Relaxed surfaces of PtCd21Se22 (P-1)

Miller indices refer to the conventional cell with roughly a = 11.4 Å, b = 10.6 Å, c = 10.7 Å, alpha = 86.4°, beta = 105.3°, gamma = 57.7°. A slab's termination, or an adsorbate's site, needn't be the most stable one. Unless it was free, the lattice is the bulk crystal's, which may come from another functional.

A (011) slab (42 Cd, 2 Pt and 44 Se atoms), relaxed in r2SCAN with the first 38 atoms held:
88
Lattice="11.3485 0 0 2.7969 11.8496 0 0 0 29.0399" pbc="T T F"
Cd 8.49 6.141 11.409
Se 5.784 6.153 11.452
Se 11.177 6.38 11.466
Cd 5.657 3.458 11.946
Se 8.487 3.357 12.053
Cd 11.344 3.426 12.059
Se 2.85 3.636 12.159
Se 11.332 0.574 12.432
Cd 2.815 0.622 12.779
Cd 8.502 0.677 12.783
Se 5.628 0.858 12.843
Se 5.641 9.669 13.354
Cd 2.79 9.785 13.432
Cd 8.461 9.736 13.495
Se 11.287 9.848 13.469
Se 8.474 6.914 14.149
Cd 11.3 7.026 14.124
Cd 5.623 6.977 14.186
Se 2.772 7.093 14.264
Se 11.336 4.054 14.776
Cd 8.462 4.236 14.835
Cd 2.801 4.29 14.839
Se 5.632 4.339 15.187
Se 2.765 1.276 15.459
Cd 5.62 1.486 15.559
Se 8.477 1.556 15.565
Cd 11.308 1.454 15.672
Se 8.584 10.382 16.152
Se 2.628 10.608 16.167
Cd 5.609 10.571 16.211
Cd 11.271 10.621 16.21
Se 11.286 7.433 16.876
Cd 2.827 7.659 16.926
Cd 8.411 7.699 16.868
Se 5.605 8.045 16.892
Se 3.134 4.781 17.558
Pt 5.616 4.912 17.602
Cd 11.29 4.912 17.602
Se 8.327 10.748 7.049
Se 11.794 7.987 7.213
Se 3.072 11.557 7.482
Cd 5.629 10.914 7.586
Cd 10.808 10.283 7.91
Se 5.32 8.285 8.133
Cd 8.068 8.337 8.097
Cd 2.69 9.01 8.152
Se 3.059 5.177 8.378
Se 8.316 5.795 8.506
Cd 5.651 5.454 8.739
Cd 11.208 5.873 8.673
Se 5.97 2.577 9.204
Se 11.175 3.318 9.212
Cd 8.604 2.685 9.401
Cd 2.583 2.866 9.372
Cd 5.583 0.047 9.767
Pt 0.131 0.07 9.937
Se 11.817 11.741 9.87
Se 2.588 0.342 10.05
Se 8.554 9.406 10.682
Cd 5.514 8.868 10.769
Se 2.698 8.677 10.853
Cd 11.32 9.061 10.918
Cd 2.791 6.058 10.982
Se 8.076 5.026 17.508
Cd 8.437 2.283 18.311
Se 11.23 2.407 18.268
Se 5.698 1.655 18.458
Cd 2.692 2.25 18.51
Cd 7.894 10.964 18.78
Se 5.227 11.468 19.035
Se 11.539 10.809 19.238
Cd 10.736 8.324 19.49
Cd 5.666 7.98 19.567
Se 3.036 8.068 19.672
Se 5.809 5.284 20.084
Cd 2.279 5.603 20.15
Se 8.105 8.763 20.109
Cd 2.719 10.67 20.14
Cd 8.487 5.15 20.244
Se 10.964 5.983 20.521
Cd 7.251 0.294 20.896
Cd 5.132 2.89 20.962
Cd 11.301 2.142 21.078
Se 8.703 2.599 21.095
Se 2.442 3.265 21.229
Cd 2.978 0.201 21.654
Se 3.309 11.78 22.421
Se 5.345 0.804 22.546

A (001) slab (42 Cd, 2 Pt and 44 Se atoms), relaxed in r2SCAN with the first 48 atoms held:
88
Lattice="10.6399 0 0 -4.6504 9.6392 0 0 0 33.4607" pbc="T T F"
Se 0.895 6.565 11.67
Se 8.348 1.027 11.844
Cd -0.698 3.796 11.757
Pt 2.297 8.615 11.757
Se 4.969 0.225 12.589
Se 7.555 5.333 12.573
Cd 6.164 2.814 12.693
Cd -1.446 7.627 12.737
Se 3.789 4.32 13.467
Cd 5.333 6.724 13.523
Cd 2.265 1.934 13.611
Se -3.633 9.044 13.645
Se -0.054 3.391 14.267
Cd 1.611 5.758 14.43
Cd 9.185 0.877 14.495
Se 3.231 8.023 14.773
Se 6.918 2.359 15.314
Cd 0.818 9.543 15.347
Cd -2.197 4.739 15.422
Se -0.577 7.053 15.402
Se 3.224 1.488 16.142
Cd 4.616 3.809 16.155
Cd -3.014 8.604 16.198
Se 6.185 5.997 16.324
Se 10.005 0.571 17.136
Cd 0.935 2.759 17.306
Se 2.327 5.08 17.319
Cd 3.914 7.603 17.263
Cd 7.747 1.829 18.039
Se -1.367 4.208 18.147
Cd 0.082 6.664 18.114
Se 1.477 9.154 18.059
Se -2.331 8.184 18.688
Cd 3.939 0.81 19.03
Cd 7.005 5.691 18.966
Se 5.605 3.177 19.194
Cd 3.286 4.634 19.85
Se 4.533 7.163 19.816
Cd -4.433 9.483 19.938
Se 1.762 2.248 19.993
Cd 2.346 8.58 20.724
Cd -0.614 3.754 20.768
Se 8.636 1.235 20.887
Se 0.582 6.343 20.872
Se 7.842 5.541 21.617
Cd 6.249 2.772 21.703
Pt -1.396 7.592 21.703
Se 4.655 0.003 21.79
Se 2.699 1.188 7.007
Se 6.054 6.225 7.461
Cd -3.423 8.714 7.543
Se 1.381 8.461 7.61
Cd 4.681 3.868 7.707
Se 9.627 0.512 8.142
Cd 3.716 7.342 8.143
Cd 0.736 2.603 8.189
Se 2.364 4.831 8.183
Cd 0.066 6.752 9.068
Se -1.18 4.391 9.211
Cd 7.118 0.474 9.337
Cd 3.59 0.986 9.546
Se 5.68 2.687 9.782
Cd 7.157 5.633 9.854
Se -2.267 8.214 10.013
Cd 5.975 9.572 10.668
Cd 2.872 4.77 10.856
Se 4.263 7.313 10.941
Se 1.618 2.239 11.017
Se 3.933 4.329 22.444
Se -3.362 8.894 22.52
Cd 2.679 1.798 22.605
Cd 5.565 6.635 22.793
Se 3.168 7.993 23.448
Cd 9.034 0.935 23.606
Se -0.129 3.88 23.678
Cd 1.961 5.581 23.915
Cd -1.567 6.094 24.124
Se 6.731 2.177 24.25
Cd 0.834 9.455 24.393
Se 3.187 1.737 25.277
Cd 4.814 3.965 25.272
Se 6.564 6.056 25.319
Cd -2.816 8.865 25.317
Cd 0.87 2.699 25.754
Cd 4.323 7.493 25.917
Se -0.481 7.746 25.851
Se 10.137 0.343 26
Se 2.852 5.38 26.454

A (011) slab (42 Cd, 2 Pt and 44 Se atoms), relaxed in r2SCAN with the first 34 atoms held:
88
Lattice="11.3485 0 0 2.7969 11.8496 0 0 0 28.9225" pbc="T T F"
Cd 11.35 9.063 11.403
Cd 8.49 6.141 12.061
Cd 2.804 6.191 12.059
Se 5.784 6.153 12.104
Se 11.177 6.38 12.118
Cd 5.657 3.458 12.598
Se 8.487 3.357 12.706
Cd 11.344 3.426 12.711
Se 2.85 3.636 12.811
Se 11.332 0.574 13.084
Cd 2.815 0.622 13.432
Cd 8.502 0.677 13.435
Se 5.628 0.858 13.495
Se 5.641 9.669 14.006
Cd 8.461 9.736 14.147
Cd 2.79 9.785 14.084
Se 11.287 9.848 14.121
Se 8.474 6.914 14.801
Cd 5.623 6.977 14.838
Cd 11.3 7.026 14.776
Se 2.772 7.093 14.916
Se 11.336 4.054 15.428
Cd 8.462 4.236 15.488
Cd 2.801 4.29 15.491
Se 5.632 4.339 15.839
Se 2.765 1.276 16.112
Cd 5.62 1.486 16.211
Se 8.477 1.556 16.217
Cd 11.308 1.454 16.324
Se 8.584 10.382 16.804
Se 2.628 10.608 16.819
Cd 5.609 10.571 16.863
Cd 11.271 10.621 16.862
Cd 8.411 7.699 17.52
Se 2.996 1.704 6.927
Se 8.303 2.054 7.211
Cd 5.605 1.69 7.356
Cd 10.998 1.837 7.672
Se 8.616 10.783 7.832
Cd 5.638 11.198 8.06
Cd 11.238 11.291 8.09
Se 2.68 11.192 8.253
Se 11.499 8.306 8.527
Se 5.473 8.61 8.608
Cd 8.418 8.336 8.831
Cd 2.799 8.21 8.863
Se 3.13 5.452 9.112
Se 8.286 5.731 9.148
Cd 11.278 5.888 9.34
Cd 5.676 5.752 9.396
Cd 2.794 2.78 9.467
Se 11.338 3.36 9.755
Cd 8.46 2.753 9.899
Se 5.643 2.52 9.965
Cd 8.454 11.793 10.581
Pt 11.31 0.036 10.661
Se 2.446 0.279 10.693
Se 11.64 11.819 10.745
Cd 5.552 9.177 11.317
Se 8.467 9.298 11.416
Se 2.791 8.75 11.53
Se 5.622 8.012 17.392
Se 11.294 7.464 17.507
Cd 2.86 7.585 17.606
Se 3.17 4.633 18.23
Se 8.121 4.943 18.178
Pt 5.654 4.876 18.261
Cd 11.307 4.969 18.341
Cd 8.504 2.159 19.024
Se 11.321 2.392 18.957
Se 5.626 1.553 19.167
Cd 2.822 2.132 19.455
Cd 2.737 11.01 19.527
Cd 8.483 10.874 19.582
Se 11.475 11.031 19.774
Se 5.282 11.31 19.81
Cd 11.344 8.426 20.092
Cd 5.613 8.552 20.059
Se 2.939 8.152 20.314
Se 8.262 8.456 20.396
Se 5.732 5.57 20.67
Cd 8.523 5.471 20.833
Cd 2.775 5.564 20.862
Se 11.145 5.979 21.091
Cd 5.967 3.075 21.25
Cd 11.359 3.222 21.567
Se 8.661 2.858 21.711
Se 2.62 3.208 21.995

A (110) slab (42 Cd, 2 Pt and 44 Se atoms), relaxed in r2SCAN with the first 48 atoms held:
88
Lattice="10.659 0 0 -3.6863 9.9809 0 0 0 33.2581" pbc="T T F"
Cd 9.12 4.096 11.597
Cd 4.571 0.755 12.008
Se 7.002 2.186 11.971
Se -1.455 9.169 12.117
Cd 6.963 7.415 12.415
Se 4.569 5.499 12.678
Cd 2.359 4.023 12.854
Se 0.232 2.51 13.017
Pt 8.343 0.572 13.298
Se 2.11 8.616 13.579
Cd -0.017 7.103 13.742
Se 8.431 5.627 13.918
Cd 6.037 3.711 14.181
Se 3.796 1.956 14.479
Cd 1.457 0.39 14.588
Se 5.998 8.94 14.625
Cd 3.88 7.029 14.999
Se 7.742 1.844 15.347
Se 1.491 5.239 15.435
Cd -0.719 3.548 15.469
Cd 5.337 0.193 15.867
Se -0.862 8.483 16.246
Cd 7.725 6.695 16.43
Se 5.402 5.223 16.48
Cd 2.994 3.387 16.779
Se 0.688 1.651 17.028
Cd 9.119 0.025 17.211
Se 3.166 8.412 17.396
Cd 0.895 6.692 17.629
Se -1.658 4.694 17.947
Cd 6.843 3.211 18.092
Se 4.685 1.727 18.238
Cd -1.555 9.71 18.556
Se 6.834 7.99 18.789
Cd 4.567 6.397 18.974
Se 2.338 4.77 19.157
Cd 0.032 3.035 19.406
Se 8.284 1.198 19.705
Cd 2.275 9.707 19.755
Se 0.202 7.919 19.939
Cd 8.348 6.229 20.318
Se 1.536 1.183 20.749
Cd 3.746 2.873 20.716
Se 5.944 4.577 20.838
Cd 6.119 9.373 21.186
Cd 1.57 6.032 21.597
Se 4.001 7.463 21.559
Se -0.77 4.465 21.705
Se 0.366 5.446 6.815
Se 6.674 3.225 7.165
Cd 8.66 4.802 7.703
Se -2.054 8.768 7.802
Cd 1.566 7.322 8.174
Se 4.224 7.014 8.455
Cd 3.057 0.743 8.686
Cd 6.115 8.897 8.686
Cd 5.173 4.602 8.797
Se -0.67 1.847 8.869
Cd 1.062 3.983 8.879
Cd 7.267 1.757 9.293
Se 1.718 9.697 9.373
Se 3.265 3.008 9.911
Cd -1.189 7.537 9.963
Se 7.569 5.627 10.086
Se 0.766 5.947 10.841
Cd 0.393 0.829 11.039
Cd 3.149 7.336 11.201
Se 5.179 9.121 11.323
Cd 7.721 2.762 22.127
Se 5.312 0.672 22.25
Se -2.63 7.86 22.427
Pt 5.398 5.922 22.882
Cd -0.573 9.403 23.115
Se 9.216 0.905 23.487
Se 2.765 3.224 23.475
Se 0.843 7.044 24.08
Cd 3.256 9.239 24.059
Se 6.812 4.38 24.211
Cd -1.131 5.213 24.293
Cd 2.954 5.572 24.395
Cd 4.983 2.32 24.539
Cd 7.019 8.689 24.758
Cd 0.788 2.03 24.852
Se 4.877 7.229 24.995
Se -1.556 9.894 25.608
Cd 8.118 2.16 25.945
Se 6.08 0.679 26.22
Se -0.561 3.68 26.378

A (210) slab (42 Cd, 2 Pt and 44 Se atoms), relaxed in r2SCAN with the first 34 atoms held:
88
Lattice="10.659 0 0 -4.3716 17.5384 0 0 0 24.7962" pbc="T T F"
Se 0.657 0.91 10.359
Se -1.139 10.133 10.494
Cd 0.086 7.499 10.65
Cd -2.024 16.261 10.673
Se -0.52 13.976 10.786
Se 1.454 5.012 11.006
Cd 3.211 2.756 11.185
Cd 0.988 11.489 11.185
Se 4.654 0.312 11.414
Se 2.426 8.87 11.415
Cd 3.966 6.635 11.613
Cd 1.69 15.41 11.682
Se 3.198 12.821 11.844
Se 5.481 4.324 11.93
Cd 6.882 1.774 12.149
Se 6.371 8.302 12.081
Cd 4.667 10.502 12.125
Cd 7.748 5.759 12.647
Cd 5.592 14.569 12.672
Se 3.888 16.77 12.716
Se 9.149 3.209 12.866
Se 7.061 12.25 12.952
Cd -2.09 9.662 13.114
Cd 0.005 0.898 13.183
Se -0.682 7.221 13.382
Se -2.826 16.201 13.381
Cd 0.761 4.777 13.611
Cd -1.388 13.583 13.612
Se 2.518 2.521 13.79
Se 0.12 11.096 14.01
Cd 3.885 0.034 14.146
Cd 1.624 8.811 14.123
Se 0.739 14.939 14.303
Se 3.314 6.623 14.437
Se 7.432 7.961 7.203
Se -2.02 12.243 7.211
Se -1.477 16.89 7.237
Se 0.217 3.896 7.355
Cd -1.263 6.185 7.458
Cd -1.334 9.612 7.823
Se 2.474 11.77 7.805
Cd 1.66 1.608 7.917
Se 0.816 7.977 7.914
Cd -2.616 14.715 7.861
Cd 2.216 5.299 8.238
Cd 0.207 12.768 8.43
Se 4.011 2.722 8.523
Cd 5.062 0.24 8.713
Cd 3.108 9.249 8.732
Se 4.337 6.603 8.773
Se 2.637 15.918 8.987
Cd 3.821 13.429 9.245
Cd 6.028 4.532 9.304
Se 5.589 10.209 9.407
Se 7.683 2.305 9.461
Pt 6.943 8.166 9.654
Se 6.243 14.424 9.806
Cd 4.538 17.448 9.838
Cd 7.533 11.99 9.893
Cd -0.681 3.538 10.042
Se 8.334 6.149 10.015
Se 6.296 1.385 14.781
Cd 4.653 3.995 14.754
Cd 2.726 13.082 14.903
Cd 5.721 7.624 14.958
Se 4.016 10.648 14.991
Pt 3.316 16.906 15.142
Se 6.948 5.228 15.336
Se 4.67 14.862 15.389
Cd 8.602 3.002 15.492
Cd 6.438 11.643 15.552
Se 7.622 9.153 15.809
Se 10.293 0.931 16.023
Cd -1.09 7.293 16.083
Cd -3.508 15.823 16.065
Se -0.039 4.811 16.274
Cd -0.607 12.304 16.367
Cd 1.756 2.235 16.558
Cd 2.311 5.925 16.879
Cd 2.216 10.357 16.936
Se -1.216 17.095 16.882
Se -2.874 13.301 16.991
Cd 0.934 15.46 16.973
Cd 5.234 1.348 17.338
Se 3.755 3.637 17.442
Se 1.077 8.182 17.559
Se 1.62 12.829 17.585
Se 2.827 17.111 17.593
